Relaxed surfaces of AgHg2GaSe4 (I-4)

Miller indices refer to the conventional cell with roughly a = 6.1 Å, c = 11.8 Å. A slab's termination, or an adsorbate's site, needn't be the most stable one. Unless it was free, the lattice is the bulk crystal's, which may come from another functional.

A (102) slab (5 Ag, 5 Ga, 10 Hg and 20 Se atoms), relaxed in r2SCAN with the first 8 atoms held:
40
Lattice="5.9996 0 0 0 17.0192 0 0 0 23.1765" pbc="T T F"
Se 1.595 6.475 11.455
Hg 0 0.05 11.602
Hg 0 4.305 11.602
Ag 0 8.559 11.602
Se 1.365 10.806 11.587
Ga 0 12.814 11.602
Se 1.405 14.794 11.646
Se 1.635 2.162 11.722
Se 1.343 2.024 7.028
Se 1.593 10.641 6.965
Se 1.59 15.236 7.188
Se 1.708 6.441 7.451
Ag 0.634 12.899 7.751
Hg 0.381 4.26 7.931
Ga 0.399 0.086 7.952
Hg 0.25 8.733 7.996
Ag 2.724 2.145 9.255
Hg 2.762 10.868 9.261
Se 4.526 0.12 9.37
Hg 2.979 14.77 9.405
Se 4.285 4.325 9.515
Ga 3.024 6.406 9.458
Se 4.69 12.752 9.541
Se 4.258 8.478 9.611
Se 4.511 12.985 13.524
Se 4.306 0.089 13.691
Hg 3.101 10.754 13.695
Ga 3.009 2.156 13.773
Se 4.446 4.13 13.791
Se 4.484 8.46 13.77
Hg 2.772 6.151 13.858
Ag 2.649 14.997 14.024
Ga 0.351 8.627 15.153
Hg 0.397 0.03 15.321
Hg 0.414 12.933 15.329
Ag 0.543 4.377 15.35
Se 1.811 2.194 15.823
Se 1.476 10.557 15.89
Se 1.408 6.723 16.026
Se 1.508 14.962 16.367

A (102) slab (10 Ag, 10 Ga, 20 Hg and 40 Se atoms), relaxed in r2SCAN with the first 32 atoms held:
80
Lattice="11.9991 0 0 0 17.0192 0 0 0 25.0368" pbc="T T F"
Se 1.595 6.475 11.455
Se 7.595 6.475 11.455
Hg 0 0.05 11.602
Hg 6 0.05 11.602
Hg 0 4.305 11.602
Hg 6 4.305 11.602
Ag 0 8.559 11.602
Ag 6 8.559 11.602
Se 1.365 10.806 11.587
Se 7.365 10.806 11.587
Ga 0 12.814 11.602
Ga 6 12.814 11.602
Se 1.405 14.794 11.646
Se 7.404 14.794 11.646
Se 1.635 2.162 11.722
Se 7.634 2.162 11.722
Se 4.595 12.869 13.582
Se 10.594 12.869 13.582
Se 4.365 0.182 13.714
Se 10.364 0.182 13.714
Ga 3 2.19 13.73
Ga 8.999 2.19 13.73
Hg 3 6.444 13.73
Hg 8.999 6.444 13.73
Hg 3 10.699 13.73
Hg 8.999 10.699 13.73
Ag 3 14.954 13.73
Ag 8.999 14.954 13.73
Se 4.405 4.17 13.773
Se 10.404 4.17 13.773
Se 4.634 8.557 13.849
Se 10.634 8.557 13.849
Se 7.58 10.72 6.726
Se 1.511 2.11 6.934
Se 7.455 2.004 7.009
Se 1.732 15.362 7.046
Se 7.687 15.245 7.139
Se 7.794 6.303 7.328
Se 1.8 6.309 7.387
Hg 6.443 8.572 7.605
Ag 6.576 12.965 7.592
Ga 6.466 0.075 7.91
Ga 0.514 0.191 7.855
Hg 0.231 4.053 7.939
Hg 6.363 4.162 7.909
Ag 0.129 13.829 8.12
Hg 11.993 7.659 8.371
Hg 8.215 10.922 9.178
Se 4.582 0.111 9.307
Se 10.644 0.115 9.259
Ag 2.716 2.101 9.305
Ag 8.757 2.078 9.32
Se 4.451 8.359 9.372
Hg 8.93 14.693 9.441
Se 4.305 4.29 9.477
Se 10.25 4.365 9.51
Ga 3.049 6.358 9.514
Ga 8.912 6.431 9.47
Se 4.733 12.847 9.478
Hg 2.912 14.853 9.457
Se 10.094 8.562 9.625
Se 10.597 12.597 9.597
Hg 3.39 10.672 9.98
Hg 6.532 0.034 15.297
Ag 0.512 4.377 15.278
Ag 6.524 4.433 15.318
Ga 0.488 8.546 15.294
Hg 0.544 17.014 15.295
Hg 0.559 12.811 15.386
Hg 6.645 12.769 15.478
Se 1.818 2.22 15.78
Se 7.809 2.248 15.771
Se 7.542 6.678 15.904
Se 7.576 10.434 15.89
Se 1.537 6.607 15.985
Ga 5.963 8.507 15.964
Se 1.593 10.494 16.035
Se 1.736 14.921 16.111
Se 7.712 14.959 16.098
Se 4.621 8.843 17.748

A (103) slab (4 Ag, 4 Ga, 8 Hg and 16 Se atoms), relaxed in r2SCAN with the first 12 atoms held:
32
Lattice="5.9996 0 0 -2.9998 10.8354 0 0 0 27.3398" pbc="T T F"
Se 1.405 1.122 11.382
Hg 0 3.361 11.786
Se 1.635 5.409 12.318
Hg 0 7.533 12.622
Se 1.595 9.69 12.903
Ag 3 0.87 13.457
Se 4.365 3.076 13.883
Ga 3 5.042 14.292
Se -1.595 6.975 14.724
Hg 3 9.214 15.128
Se 1.635 0.426 15.66
Hg 0 2.55 15.963
Se 1.393 2.304 7.16
Se 1.339 6.167 7.735
Ga 0.412 4.07 8.268
Se 1.75 10.355 8.881
Hg 2.928 1.412 8.995
Hg 0.332 8.143 9.03
Se 4.507 3.815 9.649
Ag 2.819 5.853 9.872
Se -1.745 8.006 10.62
Ga 2.982 10.091 10.939
Se 1.406 4.869 16.149
Ag -0.345 6.893 17.079
Se 1.364 8.996 17.263
Ga 3.054 0.229 17.657
Se 4.215 2.327 17.985
Hg 3.084 5.207 17.955
Hg 3.473 8.738 18.844
Ag 0.104 1.233 19.121
Se -1.414 6.432 19.46
Se -0.997 10.653 19.793

A (001) slab (3 Ag, 3 Ga, 6 Hg and 12 Se atoms), relaxed in r2SCAN with the first 14 atoms held:
24
Lattice="5.9996 0 0 0 5.9996 0 0 0 32.5043" pbc="T T F"
Se 1.635 1.405 11.652
Se 4.365 4.595 11.652
Hg 0 0 13.235
Ag 3 3 13.235
Se 4.595 1.635 14.817
Se 1.405 4.365 14.817
Hg 3 0 16.252
Ga 0 3 16.252
Se 1.365 1.595 17.687
Se 4.634 4.405 17.687
Ag 0 0 19.27
Hg 3 3 19.27
Se 4.405 1.365 20.852
Se 1.595 4.634 20.852
Ag 0 0 8.534
Se 4.112 1.558 8.729
Se 1.887 4.441 8.729
Hg 0 3 9.918
Ga 3 0 10.212
Hg 0 3 22.201
Ga 3 0 22.268
Se 1.87 1.56 23.833
Se 4.13 4.44 23.833
Hg 0 0 24.074

A (101) slab (6 Ag, 6 Ga, 12 Hg and 24 Se atoms), relaxed in r2SCAN with the first 22 atoms held:
48
Lattice="5.9996 0 0 0 13.4785 0 0 0 30.5173" pbc="T T F"
Se 4.595 2.044 11.747
Se 1.595 8.783 11.747
Hg 3 0.031 12.572
Hg 0 6.771 12.572
Se 1.635 4.776 13.362
Se 4.634 11.515 13.362
Hg 0 2.733 13.916
Hg 3 9.473 13.916
Se 1.405 0.589 14.675
Se 4.405 7.328 14.675
Ga 3 5.435 15.259
Ga 0 12.175 15.259
Se 4.365 3.525 15.878
Se 1.365 10.264 15.878
Ag 3 1.398 16.602
Ag 0 8.137 16.602
Se 1.595 6.113 17.12
Se 4.595 12.852 17.12
Hg 0 4.1 17.945
Hg 3 10.839 17.945
Se 1.635 2.105 18.734
Se 4.634 8.844 18.734
Se 1.957 7.529 7.751
Se 4.766 0.503 7.957
Hg 2.966 2.116 8.394
Hg 0.04 6.632 8.936
Se 4.562 9.819 9.019
Se 1.036 3.413 9.17
Hg 3.252 11.945 9.233
Ga 2.955 8.185 9.822
Ga 5.985 1.347 9.909
Se 4.229 6.163 10.567
Se 1.277 12.874 10.581
Ag 2.791 3.893 11.144
Ag 5.781 10.623 11.18
Hg 5.998 0.027 19.35
Hg 2.765 7.091 19.43
Se 4.357 4.759 19.932
Se 1.32 11.321 19.928
Ga 3.05 2.845 20.566
Ga 5.862 9.431 20.825
Se 4.186 0.768 21.258
Ag 0.404 5.312 21.408
Se 1.389 7.685 21.489
Ag 3.134 11.186 21.606
Hg 0.051 2.123 22.157
Se 1.973 3.567 22.633
Se 5.068 10.319 22.803
